Relaxed surfaces of Ba2FeTiO6 (I4/mmm)

Miller indices refer to the conventional cell with roughly a = 5.6 Å, c = 8.1 Å. A slab's termination, or an adsorbate's site, needn't be the most stable one. Unless it was free, the lattice is the bulk crystal's, which may come from another functional.

A (101) slab (16 Ba, 8 Fe, 48 O and 8 Ti atoms, net moment 2 μB), relaxed in r2SCAN with the first 48 atoms held:
80
Lattice="5.7219 0 0 -0.4191 9.6565 0 0 0 34.2669" pbc="T T F"
O 5.303 1.873 12.503
O 0.846 4.177 12.503
O 2.232 6.702 12.503
O 3.497 9.005 12.503
Ba 2.442 1.801 12.556
Ba 5.093 6.629 12.556
O 3.624 4.294 12.664
O 0.553 9.123 12.664
Ti 5.303 0.23 13.707
Ti 2.232 5.058 13.707
O 3.911 0.994 14.75
O 0.841 5.823 14.75
O 0.968 1.112 14.911
O 2.232 3.415 14.911
Ba 5.093 3.487 14.858
O 3.619 5.94 14.911
O 4.884 8.243 14.911
Ba 2.023 8.316 14.858
Fe 2.232 1.916 16.009
Fe 4.884 6.745 16.009
O 2.232 0.417 17.107
O 3.497 2.721 17.107
O 4.884 5.246 17.107
O 0.427 7.549 17.107
Ba 5.093 0.345 17.16
Ba 2.023 5.173 17.16
O 0.553 2.838 17.268
O 3.205 7.667 17.268
Ti 4.884 3.602 18.311
Ti 1.813 8.431 18.311
O 3.492 4.367 19.354
O 0.422 9.195 19.354
Ba 2.023 2.031 19.462
O 4.884 1.959 19.515
O 0.549 4.484 19.515
O 1.813 6.787 19.515
Ba 4.674 6.86 19.462
O 3.2 9.312 19.515
Fe 4.884 0.46 20.613
Fe 1.813 5.289 20.613
O 0.427 1.265 21.71
O 1.813 3.79 21.71
O 3.078 6.093 21.71
O 4.465 8.618 21.71
Ba 4.674 3.717 21.763
Ba 1.604 8.546 21.763
O 3.205 1.382 21.871
O 0.134 6.211 21.871
O 3.408 1.92 7.556
O -0.261 6.004 7.74
Ba 5.459 3.397 7.77
O 2.696 3.152 7.949
O 0.87 0.932 8.152
Ti 2.213 1.52 9.033
Ti 5.339 6.529 9.369
O 3.835 7.312 10.061
O 1.195 2.584 10.232
O 5.335 4.904 10.246
O 2.621 0.085 10.32
Ba 5.334 0.144 10.267
O 4.137 2.617 10.323
Ba 2.495 4.888 10.267
O 0.991 7.427 10.291
Fe 5.362 3.311 11.363
Fe 2.236 8.212 11.38
Ti 1.862 2.106 22.896
Ti 4.565 6.909 23.064
O 0.371 2.957 24.026
Ba 1.709 5.375 23.97
O 3.004 7.778 24.001
Ba 4.766 0.485 24.074
O 1.792 0.612 24.081
O 3.076 2.983 24.114
O 0.095 7.78 24.145
O 4.506 5.38 24.166
Fe 4.627 3.649 24.992
Fe 1.595 8.592 24.993
Ba 1.95 1.986 26.482
O 4.59 2.7 26.494
O 1.842 9.26 26.601
